Relaxed structures: P213 FeSi(100) on Fd-3m Si(100)

4 cells of FeSi(100) on 5 of Si(100), with [010] along [01-3]; the film is strained by −2.4% and −2.4% in the plane and +2.1% along its normal. The learned potential PET-MAD placed the film on the substrate, for up to three pairs of terminations. DFT then relaxed up to 6 Å on each side of the interface, with the rest of the substrate held and the rest of the film rigid, and the same atoms of each slab alone.

The interface (88 Fe, 10 H and 173 Si atoms), relaxed in r2SCAN+rVV10:
271
Lattice="3.8403 7.6806 0 -7.6806 3.8403 0 0 0 60.48" pbc="T T F"
H -1.918 1.659 6.548
H -5.758 5.5 6.548
H -1.918 5.5 6.548
H 1.923 5.5 6.548
H -1.918 9.34 6.548
H -5.766 3.691 7.698
H -1.926 3.691 7.698
H -5.766 7.531 7.698
H -1.926 7.531 7.698
H 1.915 7.531 7.698
Si -1.921 2.223 7.922
Si -5.761 6.063 7.922
Si -1.92 6.063 7.922
Si 1.92 6.063 7.922
Si -1.921 9.904 7.922
Si -0.001 1.895 9.213
Si -3.842 5.736 9.213
Si -0.001 5.736 9.213
Si -3.842 9.576 9.213
Si -0.001 9.576 9.213
Si -3.84 3.818 10.569
Si 0 3.818 10.569
Si -3.84 7.658 10.569
Si 0 7.658 10.569
Si -3.84 11.498 10.569
Si -5.761 3.842 11.925
Si -1.921 3.842 11.925
Si 1.92 3.842 11.925
Si -1.921 7.683 11.925
Si 1.92 7.683 11.925
Si -1.92 1.92 13.28
Si -5.76 5.76 13.28
Si -1.92 5.76 13.28
Si 1.92 5.76 13.28
Si -1.92 9.601 13.28
Si -3.84 1.92 14.638
Si 0 1.92 14.638
Si -3.84 5.76 14.638
Si 0 5.76 14.638
Si -3.84 9.601 14.638
Si 0 0 15.995
Si -3.84 3.84 15.995
Si 0 3.84 15.995
Si -3.84 7.681 15.995
Si 0 7.681 15.995
Si -5.76 3.84 17.353
Si -1.92 3.84 17.353
Si 1.92 3.84 17.353
Si -1.92 7.681 17.353
Si 1.92 7.681 17.353
Si -1.92 1.92 18.711
Si -5.76 5.76 18.711
Si -1.92 5.76 18.711
Si 1.92 5.76 18.711
Si -1.92 9.601 18.711
Si -3.84 1.92 20.069
Si 0 1.92 20.069
Si -3.84 5.76 20.069
Si 0 5.76 20.069
Si -3.84 9.601 20.069
Si 0 0 21.427
Si -3.84 3.84 21.427
Si 0 3.84 21.427
Si -3.84 7.681 21.427
Si 0 7.681 21.427
Si -5.76 3.84 22.784
Si -1.92 3.84 22.784
Si 1.92 3.84 22.784
Si -1.92 7.681 22.784
Si 1.92 7.681 22.784
Si -1.92 1.92 24.142
Si -5.76 5.76 24.142
Si -1.92 5.76 24.142
Si 1.92 5.76 24.142
Si -1.92 9.601 24.142
Si -3.881 5.794 25.434
Si 0.062 1.809 25.464
Si -0.001 5.894 25.547
Si -3.852 9.582 25.522
Si -0.003 9.567 25.573
Si -0.025 3.83 26.589
Si -4.022 3.918 26.744
Si -4.243 7.629 26.812
Si -7.363 3.766 26.912
Si 0.281 7.745 27.163
Si -1.984 3.827 27.695
Si 1.471 3.785 28.302
Si 2.377 7.704 28.345
Si -5.479 3.72 28.542
Si -3.129 7.706 28.773
Si -0.934 8.331 29.238
Si -2.51 2.384 29.41
Si -6.661 5.6 29.356
Si -4.833 9.479 29.371
Si -1.43 5.118 29.498
Fe -4.642 2.644 30.449
Fe -0.928 0.941 30.465
Fe 1.013 4.714 30.505
Si -4.468 5.082 30.653
Fe -2.726 6.574 30.661
Si 1.218 7.027 30.772
Si -2.655 8.96 30.832
Si -0.621 3.175 30.857
Si -6.604 3.781 31.417
Si -4.716 7.626 31.469
Fe -2.579 4.149 31.619
Si -0.777 5.812 31.648
Fe -6.424 6.007 31.627
Fe -0.66 8.018 31.643
Fe -4.533 9.905 31.636
Si -2.805 1.917 31.688
Fe -0.234 4.063 32.902
Fe -4.105 5.97 32.876
Fe 1.672 7.898 32.9
Fe -2.176 9.841 32.875
Si -0.459 1.672 32.993
Si -4.325 3.628 32.957
Si 1.467 5.528 33.005
Si -2.404 7.44 32.957
Si -2.155 4.923 33.774
Si -5.978 6.837 33.781
Si -0.239 8.758 33.804
Si -4.058 10.687 33.781
Fe -2.292 2.687 33.889
Fe -6.134 4.604 33.879
Fe -0.37 6.527 33.899
Fe -4.211 8.445 33.877
Fe -0.801 0.86 35.118
Fe -4.643 2.786 35.107
Fe 1.122 4.699 35.117
Fe -2.721 6.624 35.104
Si -0.581 3.246 35.22
Si -4.424 5.165 35.211
Si 1.34 7.086 35.222
Si -2.507 9.007 35.215
Si -2.748 1.927 36.011
Si -6.588 3.847 36.011
Si -0.828 5.768 36.011
Si -4.668 7.688 36.011
Fe -2.609 4.166 36.117
Fe -6.449 6.087 36.117
Fe -0.689 8.007 36.117
Fe -4.529 9.927 36.117
Fe -0.257 4.067 37.348
Fe -4.097 5.987 37.348
Fe 1.663 7.907 37.348
Fe -2.177 9.827 37.348
Si -0.47 1.681 37.455
Si -4.31 3.601 37.455
Si 1.45 5.521 37.455
Si -2.39 7.441 37.455
Si -2.149 4.921 38.255
Si -5.989 6.841 38.255
Si -0.229 8.761 38.255
Si -4.069 10.681 38.255
Fe -2.288 2.682 38.363
Fe -6.129 4.602 38.363
Fe -0.368 6.522 38.363
Fe -4.208 8.442 38.363
Fe -0.799 0.861 39.593
Fe -4.639 2.781 39.593
Fe 1.121 4.701 39.593
Fe -2.719 6.621 39.593
Si -0.587 3.248 39.7
Si -4.427 5.168 39.7
Si 1.333 7.089 39.7
Si -2.507 9.009 39.7
Si -2.748 1.927 40.503
Si -6.588 3.847 40.503
Si -0.828 5.768 40.503
Si -4.668 7.688 40.503
Fe -2.609 4.166 40.608
Fe -6.449 6.087 40.608
Fe -0.689 8.007 40.608
Fe -4.529 9.927 40.608
Fe -0.257 4.067 41.839
Fe -4.097 5.987 41.839
Fe 1.663 7.907 41.839
Fe -2.177 9.827 41.839
Si -0.47 1.681 41.947
Si -4.31 3.601 41.947
Si 1.45 5.521 41.947
Si -2.39 7.441 41.947
Si -2.149 4.921 42.747
Si -5.989 6.841 42.747
Si -0.229 8.761 42.747
Si -4.069 10.681 42.747
Fe -2.288 2.682 42.854
Fe -6.129 4.602 42.854
Fe -0.368 6.522 42.854
Fe -4.208 8.442 42.854
Fe -0.799 0.861 44.085
Fe -4.639 2.781 44.085
Fe 1.121 4.701 44.085
Fe -2.719 6.621 44.085
Si -0.587 3.248 44.192
Si -4.427 5.168 44.192
Si 1.333 7.089 44.192
Si -2.507 9.009 44.192
Si -2.748 1.927 44.994
Si -6.588 3.847 44.994
Si -0.828 5.768 44.994
Si -4.668 7.688 44.994
Fe -2.609 4.166 45.1
Fe -6.449 6.087 45.1
Fe -0.689 8.007 45.1
Fe -4.529 9.927 45.1
Fe -0.257 4.067 46.331
Fe -4.097 5.987 46.331
Fe 1.663 7.907 46.331
Fe -2.177 9.827 46.331
Si -0.47 1.681 46.438
Si -4.31 3.601 46.438
Si 1.45 5.521 46.438
Si -2.39 7.441 46.438
Si -2.149 4.921 47.238
Si -5.989 6.841 47.238
Si -0.229 8.761 47.238
Si -4.069 10.681 47.238
Fe -2.288 2.682 47.346
Fe -6.129 4.602 47.346
Fe -0.368 6.522 47.346
Fe -4.208 8.442 47.346
Fe -0.799 0.861 48.576
Fe -4.639 2.781 48.576
Fe 1.121 4.701 48.576
Fe -2.719 6.621 48.576
Si -0.587 3.248 48.683
Si -4.427 5.168 48.683
Si 1.333 7.089 48.683
Si -2.507 9.009 48.683
Si -2.749 1.923 49.477
Si -6.59 3.843 49.477
Si -0.829 5.763 49.477
Si -4.669 7.683 49.477
Fe -2.605 4.168 49.582
Fe -6.445 6.088 49.582
Fe -0.685 8.008 49.582
Fe -4.525 9.928 49.582
Fe -0.261 4.058 50.806
Fe -4.101 5.978 50.806
Fe 1.659 7.899 50.806
Fe -2.181 9.819 50.806
Si -0.473 1.677 50.898
Si -4.314 3.597 50.898
Si 1.447 5.517 50.898
Si -2.393 7.437 50.898
Si -2.156 4.915 51.739
Si -5.996 6.835 51.739
Si -0.236 8.755 51.739
Si -4.076 10.675 51.739
Fe -2.295 2.664 51.784
Fe -6.135 4.584 51.784
Fe -0.375 6.504 51.784
Fe -4.215 8.424 51.784
Fe -0.812 0.91 53.016
Fe -4.653 2.83 53.016
Fe 1.108 4.75 53.016
Fe -2.732 6.67 53.016
Si -0.602 3.263 53.242
Si -4.442 5.183 53.242
Si 1.319 7.103 53.242
Si -2.522 9.023 53.242
Fe -2.573 4.129 53.904
Fe -6.414 6.049 53.904
Fe -0.653 7.969 53.904
Fe -4.494 9.889 53.904
Si -2.779 1.842 53.95
Si -6.62 3.762 53.95
Si -0.859 5.682 53.95
Si -4.7 7.602 53.95

The strained slab of P213 FeSi(100) alone (88 Fe and 88 Si atoms), relaxed in r2SCAN+rVV10:
176
Lattice="3.8403 7.6806 0 -7.6806 3.8403 0 0 0 38.4" pbc="T T F"
Fe -0.816 0.904 7.631
Fe -4.657 2.824 7.631
Si -0.601 3.214 7.583
Fe 1.104 4.745 7.631
Si -4.441 5.134 7.583
Fe -2.736 6.665 7.631
Si 1.319 7.054 7.583
Si -2.521 8.975 7.583
Si -2.712 1.92 8.302
Si -6.552 3.841 8.302
Si -0.792 5.761 8.302
Si -4.632 7.681 8.302
Fe -2.569 4.177 8.519
Fe -6.409 6.097 8.519
Fe -0.649 8.018 8.519
Fe -4.489 9.938 8.519
Si -0.47 1.693 9.807
Si -4.31 3.613 9.807
Fe -0.272 4.071 9.757
Si 1.45 5.534 9.807
Fe -4.112 5.991 9.757
Si -2.39 7.454 9.807
Fe 1.648 7.911 9.757
Fe -2.192 9.831 9.757
Si -2.161 4.93 10.633
Si -6.002 6.85 10.633
Si -0.241 8.77 10.633
Si -4.081 10.69 10.633
Fe -2.291 2.687 10.742
Fe -6.131 4.607 10.742
Fe -0.371 6.528 10.742
Fe -4.211 8.448 10.742
Fe -0.796 0.869 11.969
Fe -4.637 2.789 11.969
Fe 1.124 4.709 11.969
Fe -2.716 6.629 11.969
Si -0.583 3.249 12.058
Si -4.423 5.169 12.058
Si 1.338 7.089 12.058
Si -2.503 9.009 12.058
Si -2.744 1.933 12.865
Si -6.584 3.853 12.865
Si -0.824 5.773 12.865
Si -4.664 7.693 12.865
Fe -2.605 4.172 12.97
Fe -6.446 6.092 12.97
Fe -0.685 8.012 12.97
Fe -4.526 9.932 12.97
Fe -0.253 4.072 14.201
Fe -4.093 5.993 14.201
Fe 1.667 7.913 14.201
Fe -2.173 9.833 14.201
Si -0.466 1.686 14.309
Si -4.307 3.607 14.309
Si 1.454 5.527 14.309
Si -2.386 7.447 14.309
Si -2.145 4.926 15.108
Si -5.985 6.847 15.108
Si -0.225 8.767 15.108
Si -4.065 10.687 15.108
Fe -2.285 2.687 15.216
Fe -6.125 4.607 15.216
Fe -0.365 6.528 15.216
Fe -4.205 8.448 15.216
Fe -0.795 0.867 16.447
Fe -4.636 2.787 16.447
Fe 1.125 4.707 16.447
Fe -2.716 6.627 16.447
Si -0.583 3.254 16.554
Si -4.423 5.174 16.554
Si 1.337 7.094 16.554
Si -2.503 9.014 16.554
Si -2.744 1.933 17.356
Si -6.584 3.853 17.356
Si -0.824 5.773 17.356
Si -4.664 7.693 17.356
Fe -2.605 4.172 17.462
Fe -6.446 6.092 17.462
Fe -0.685 8.012 17.462
Fe -4.526 9.932 17.462
Fe -0.253 4.072 18.693
Fe -4.093 5.993 18.693
Fe 1.667 7.913 18.693
Fe -2.173 9.833 18.693
Si -0.466 1.686 18.8
Si -4.307 3.607 18.8
Si 1.454 5.527 18.8
Si -2.386 7.447 18.8
Si -2.145 4.926 19.6
Si -5.985 6.847 19.6
Si -0.225 8.767 19.6
Si -4.065 10.687 19.6
Fe -2.285 2.687 19.708
Fe -6.125 4.607 19.708
Fe -0.365 6.528 19.708
Fe -4.205 8.448 19.708
Fe -0.795 0.867 20.938
Fe -4.636 2.787 20.938
Fe 1.125 4.707 20.938
Fe -2.716 6.627 20.938
Si -0.583 3.254 21.046
Si -4.423 5.174 21.046
Si 1.337 7.094 21.046
Si -2.503 9.014 21.046
Si -2.744 1.933 21.848
Si -6.584 3.853 21.848
Si -0.824 5.773 21.848
Si -4.664 7.693 21.848
Fe -2.605 4.172 21.953
Fe -6.446 6.092 21.953
Fe -0.685 8.012 21.953
Fe -4.526 9.932 21.953
Fe -0.253 4.072 23.184
Fe -4.093 5.993 23.184
Fe 1.667 7.913 23.184
Fe -2.173 9.833 23.184
Si -0.466 1.686 23.292
Si -4.307 3.607 23.292
Si 1.454 5.527 23.292
Si -2.386 7.447 23.292
Si -2.145 4.926 24.092
Si -5.985 6.847 24.092
Si -0.225 8.767 24.092
Si -4.065 10.687 24.092
Fe -2.285 2.687 24.199
Fe -6.125 4.607 24.199
Fe -0.365 6.528 24.199
Fe -4.205 8.448 24.199
Fe -0.795 0.867 25.43
Fe -4.636 2.787 25.43
Fe 1.125 4.707 25.43
Fe -2.716 6.627 25.43
Si -0.583 3.254 25.537
Si -4.423 5.174 25.537
Si 1.337 7.094 25.537
Si -2.503 9.014 25.537
Si -2.746 1.929 26.331
Si -6.586 3.849 26.331
Si -0.825 5.769 26.331
Si -4.666 7.689 26.331
Fe -2.601 4.173 26.436
Fe -6.441 6.094 26.436
Fe -0.681 8.014 26.436
Fe -4.521 9.934 26.436
Fe -0.257 4.064 27.659
Fe -4.097 5.984 27.659
Fe 1.663 7.904 27.659
Fe -2.177 9.824 27.659
Si -0.47 1.682 27.751
Si -4.31 3.602 27.751
Si 1.45 5.522 27.751
Si -2.39 7.442 27.751
Fe -2.291 2.669 28.637
Fe -6.132 4.589 28.637
Si -2.152 4.92 28.593
Fe -0.371 6.51 28.637
Si -5.992 6.841 28.593
Fe -4.211 8.43 28.637
Si -0.232 8.761 28.593
Si -4.072 10.681 28.593
Fe -0.809 0.915 29.869
Fe -4.649 2.836 29.869
Fe 1.111 4.756 29.869
Fe -2.729 6.676 29.869
Si -0.598 3.269 30.096
Si -4.438 5.189 30.096
Si 1.322 7.109 30.096
Si -2.518 9.029 30.096
Si -2.776 1.847 30.804
Si -6.616 3.767 30.804
Fe -2.57 4.134 30.758
Si -0.856 5.688 30.804
Fe -6.41 6.055 30.758
Si -4.696 7.608 30.804
Fe -0.65 7.975 30.758
Fe -4.49 9.895 30.758
